Relaxed structures: YInO3/SrZrO3 on BiScO3(001)

Each layer is strained to the substrate's lattice, and an alloy is one ordered cell. In a superlattice, the layers' middles were held while the interfaces relaxed.

Bulk YInO3, strained in its (001) plane, started from a⁻a⁻c⁻ tilts (YInO3), relaxed in r2SCAN:
{"group": "Imma", "cell": {"a": 5.697, "b": 8.287, "c": 5.697}, "sites": [["In", "4a", 0, 0, 0], ["O", "4e", 0, 0.25, 0.8508], ["O", "8g", 0.25, 0.0845, 0.25], ["Y", "4e", 0, 0.25, 0.462]]}

Bulk SrZrO3, strained in its (001) plane, started from a⁻a⁻c⁻ tilts (SrZrO3), relaxed in r2SCAN:
{"group": "C2/c", "cell": {"a": 10.135, "b": 5.697, "c": 5.697, "beta": 124.01}, "sites": [["O", "4e", 0, 0.2807, 0.75], ["O", "8f", 0.237, 0.0601, 0.677], ["Sr", "4e", 0, 0.2562, 0.25], ["Zr", "4c", 0.25, 0.25, 0]]}

A superlattice of the two layers (13 In, 72 O, 11 Sr, 13 Y and 11 Zr atoms), relaxed in r2SCAN:
120
Lattice="5.697 0 0 0 5.697 0 0 0 49.0548" pbc="T T T"
Zr 5.619 5.685 0.002
O 3.864 0.957 0.263
O 4.742 3.85 0.276
O 0.363 0.101 2.065
Sr 5.688 2.667 2.135
O 2.458 2.959 2.109
Sr 2.84 5.5 2.129
O 3.997 1.141 3.889
O 4.546 3.994 3.901
Zr 2.842 2.839 4.16
Zr 5.689 5.689 4.182
O 1.153 1.68 4.467
O 1.684 4.536 4.465
Sr 2.82 0.166 6.257
O 3.216 2.754 6.257
Sr 0.019 3.011 6.259
O 5.322 5.606 6.256
O 1.153 1.696 8.051
O 1.695 4.544 8.051
Zr 0 0 8.339
Zr 2.849 2.849 8.339
O 4.002 1.153 8.627
O 4.544 4.001 8.627
O 0.371 0.091 10.424
Sr 5.674 2.682 10.424
O 2.478 2.939 10.424
Sr 2.872 5.53 10.424
O 4.002 1.153 12.221
O 4.544 4.001 12.221
Zr 0 0 12.509
Zr 2.849 2.849 12.509
O 1.153 1.696 12.797
O 1.695 4.544 12.797
Sr 2.825 0.167 14.594
O 3.219 2.758 14.594
Sr 0.023 3.015 14.594
O 5.326 5.606 14.594
O 1.161 1.691 16.387
O 1.692 4.542 16.37
Zr 2.843 2.854 16.68
Zr 0.007 5.692 16.683
O 4.02 1.174 16.98
O 4.533 4.014 16.963
Sr 5.665 2.655 18.722
Sr 2.88 5.541 18.74
O 0.407 0.078 18.765
O 2.438 2.981 18.767
O 4.042 1.188 20.447
O 4.584 4.001 20.463
Zr 5.666 0.015 20.862
Zr 2.89 2.89 20.853
O 1.238 1.641 21.199
O 1.762 4.612 21.33
O 3.393 2.544 22.816
O 4.996 5.559 22.844
Y 2.761 0.337 22.916
Sr 0.069 3.083 22.944
O 1.296 1.581 24.314
O 1.934 4.657 24.437
In 0.092 5.659 24.948
In 2.871 2.826 24.951
O 4.07 1.126 25.518
O 4.693 3.903 25.454
O 2.041 3.243 26.938
Y 2.973 5.372 26.873
O 0.841 0.389 26.974
Y 5.592 2.5 26.973
O 4.567 3.961 28.32
O 3.914 1.084 28.357
In 2.83 2.853 28.95
In 5.685 5.689 28.956
O 1.047 1.777 29.525
O 1.72 4.586 29.585
Y 2.746 0.324 30.961
O 3.648 2.452 30.959
Y 0.098 3.18 30.98
O 4.873 5.298 30.968
O 1.078 1.77 32.4
O 1.771 4.618 32.4
In 0 0 32.98
In 2.849 2.849 32.98
O 3.926 1.079 33.56
O 4.619 3.927 33.56
O 0.807 0.396 34.989
Y 5.603 2.519 34.989
O 2.041 3.245 34.989
Y 2.942 5.368 34.989
O 3.926 1.079 36.419
O 4.619 3.927 36.419
In 0 0 36.999
In 2.849 2.849 36.999
O 1.078 1.77 37.579
O 1.771 4.618 37.579
Y 2.755 0.329 39.008
O 3.656 2.452 39.008
Y 0.094 3.178 39.008
O 4.89 5.301 39.008
O 1.077 1.771 40.438
O 1.767 4.613 40.43
In 0.01 0 41.018
In 2.843 2.85 41.019
O 3.935 1.085 41.587
O 4.608 3.94 41.604
O 0.838 0.404 43.025
Y 5.586 2.517 43.023
O 2.033 3.253 43.034
Y 2.977 5.369 43.027
O 3.978 1.106 44.42
O 4.62 3.945 44.449
In 2.843 2.845 45.029
In 0.037 5.691 45.024
O 1.11 1.741 45.676
O 1.777 4.603 45.673
O 3.639 2.473 47.009
O 4.948 5.341 47.045
Y 2.762 0.338 47.109
Y 0.087 3.158 47.086
O 1.107 1.652 48.525
O 1.676 4.563 48.53
In 2.89 2.858 49.045
